Relaxed crystal structures

Na2MgGaF7 (Imma), relaxed in r2SCAN:
{"group": "Imma", "cell": {"a": 7.116, "b": 10.151, "c": 7.391}, "sites": [["Na", "4a", 0, 0, 0], ["Na", "4c", 0.25, 0.25, 0.25], ["Mg", "4d", 0.25, 0.25, 0.75], ["Ga", "4b", 0, 0, 0.5], ["F", "4e", 0, 0.25, 0.8501], ["F", "8h", 0, 0.0899, 0.272], ["F", "16j", 0.1952, 0.1153, 0.5663]]}

Na2CuGaF7 (Imma), relaxed in r2SCAN:
{"group": "Imma", "cell": {"a": 6.98, "b": 10.331, "c": 7.524}, "sites": [["Na", "4a", 0, 0, 0], ["Na", "4c", 0.25, 0.25, 0.25], ["Cu", "4d", 0.25, 0.25, 0.75], ["Ga", "4b", 0, 0, 0.5], ["F", "4e", 0, 0.25, 0.841], ["F", "8h", 0, 0.0842, 0.2716], ["F", "16j", 0.2001, 0.1152, 0.5567]]}

Na2CuInF7 (Imma), relaxed in r2SCAN:
{"group": "Imma", "cell": {"a": 7.229, "b": 10.626, "c": 7.661}, "sites": [["Na", "4a", 0, 0, 0], ["Na", "4c", 0.25, 0.25, 0.25], ["Cu", "4d", 0.25, 0.25, 0.75], ["In", "4b", 0, 0, 0.5], ["F", "4e", 0, 0.25, 0.8064], ["F", "8h", 0, 0.0958, 0.2605], ["F", "16j", 0.2207, 0.1194, 0.5539]]}

Na2AgInF7 (Imma), relaxed in r2SCAN:
{"group": "Imma", "cell": {"a": 7.577, "b": 10.765, "c": 7.923}, "sites": [["Na", "4a", 0, 0, 0], ["Na", "4c", 0.25, 0.25, 0.25], ["Ag", "4d", 0.25, 0.25, 0.75], ["In", "4b", 0, 0, 0.5], ["F", "4e", 0, 0.25, 0.8387], ["F", "8h", 0, 0.0772, 0.2573], ["F", "16j", 0.2115, 0.1217, 0.5286]]}

Na2NiInF7 (Imma), relaxed in r2SCAN:
{"group": "Imma", "cell": {"a": 7.396, "b": 10.476, "c": 7.538}, "sites": [["Na", "4a", 0, 0, 0], ["Na", "4c", 0.25, 0.25, 0.25], ["Ni", "4d", 0.25, 0.25, 0.75], ["In", "4b", 0, 0, 0.5], ["F", "4e", 0, 0.25, 0.8262], ["F", "8h", 0, 0.0993, 0.2599], ["F", "16j", 0.2162, 0.1194, 0.5594]]}

Na2CuMgF7 (Imma), relaxed in r2SCAN:
{"group": "Imma", "cell": {"a": 7.189, "b": 10.016, "c": 7.31}, "sites": [["Na", "4a", 0, 0, 0], ["Na", "4c", 0.25, 0.25, 0.25], ["Cu", "4d", 0.25, 0.25, 0.75], ["Mg", "4b", 0, 0, 0.5], ["F", "4e", 0, 0.25, 0.8247], ["F", "8h", 0, 0.096, 0.268], ["F", "16j", 0.2117, 0.1202, 0.5705]]}

Na2CuCdF7 (Imma), relaxed in r2SCAN:
{"group": "Imma", "cell": {"a": 7.48, "b": 10.37, "c": 7.401}, "sites": [["Na", "4a", 0, 0, 0], ["Na", "4c", 0.25, 0.25, 0.25], ["Cu", "4d", 0.25, 0.25, 0.75], ["Cd", "4b", 0, 0, 0.5], ["F", "4e", 0, 0.25, 0.7512], ["F", "8h", 0, 0.1091, 0.2577], ["F", "16j", 0.2481, 0.124, 0.5682]]}

Na2CuCdF7 (Imma), relaxed in HSE06:
{"group": "Imma", "cell": {"a": 7.495, "b": 10.489, "c": 7.504}, "sites": [["Na", "4a", 0, 0, 0], ["Na", "4c", 0.25, 0.25, 0.25], ["Cu", "4d", 0.25, 0.25, 0.75], ["Cd", "4b", 0, 0, 0.5], ["F", "4e", 0, 0.25, 0.7563], ["F", "8h", 0, 0.1072, 0.2597], ["F", "16j", 0.2459, 0.1255, 0.5716]]}

Na2CaCuF7 (Imma), relaxed in r2SCAN:
{"group": "Imma", "cell": {"a": 7.477, "b": 10.368, "c": 7.525}, "sites": [["Na", "4a", 0, 0, 0], ["Na", "4c", 0.25, 0.25, 0.25], ["Cu", "4d", 0.25, 0.25, 0.75], ["Ca", "4b", 0, 0, 0.5], ["F", "4e", 0, 0.25, 0.7482], ["F", "8h", 0, 0.1092, 0.2532], ["F", "16j", 0.2471, 0.1239, 0.5718]]}

Na2CuHgF7 (Imma), relaxed in r2SCAN:
{"group": "Imma", "cell": {"a": 7.531, "b": 10.733, "c": 7.198}, "sites": [["Na", "4a", 0, 0, 0], ["Na", "4c", 0.25, 0.25, 0.25], ["Cu", "4d", 0.25, 0.25, 0.75], ["Hg", "4b", 0, 0, 0.5], ["F", "4e", 0, 0.25, 0.7079], ["F", "8h", 0, 0.1129, 0.2671], ["F", "16j", 0.2721, 0.1287, 0.5645]]}

Na2AgHgF7 (Imma), relaxed in r2SCAN:
{"group": "Imma", "cell": {"a": 8.11, "b": 10.806, "c": 7.255}, "sites": [["Na", "4a", 0, 0, 0], ["Na", "4c", 0.25, 0.25, 0.25], ["Ag", "4d", 0.25, 0.25, 0.75], ["Hg", "4b", 0, 0, 0.5], ["F", "4e", 0, 0.25, 0.7098], ["F", "8h", 0, 0.1101, 0.2705], ["F", "16j", 0.2708, 0.1223, 0.5424]]}

Na2CaCuF7 (Cmmm), relaxed in r2SCAN:
{"group": "Cmmm", "cell": {"a": 7.057, "b": 10.587, "c": 3.757}, "sites": [["Na", "4e", 0.25, 0.25, 0], ["Ca", "2c", 0.5, 0, 0.5], ["Cu", "2d", 0, 0, 0.5], ["F", "2a", 0, 0, 0], ["F", "4i", 0, 0.3732, 0], ["F", "8q", 0.195, 0.1212, 0.5]]}

Na2SrCuF7 (Cmmm), relaxed in r2SCAN:
{"group": "Cmmm", "cell": {"a": 7.278, "b": 10.687, "c": 3.816}, "sites": [["Na", "4e", 0.25, 0.25, 0], ["Sr", "2c", 0.5, 0, 0.5], ["Cu", "2d", 0, 0, 0.5], ["F", "2a", 0, 0, 0], ["F", "4i", 0, 0.3625, 0], ["F", "8q", 0.1871, 0.1216, 0.5]]}

Na2AgHgF7 (Imma), relaxed in HSE06:
{"group": "Imma", "cell": {"a": 8.049, "b": 11.034, "c": 7.383}, "sites": [["Na", "4a", 0, 0, 0], ["Na", "4c", 0.25, 0.25, 0.25], ["Ag", "4d", 0.25, 0.25, 0.75], ["Hg", "4b", 0, 0, 0.5], ["F", "4e", 0, 0.25, 0.697], ["F", "8h", 0, 0.106, 0.2747], ["F", "16j", 0.2744, 0.1246, 0.5479]]}
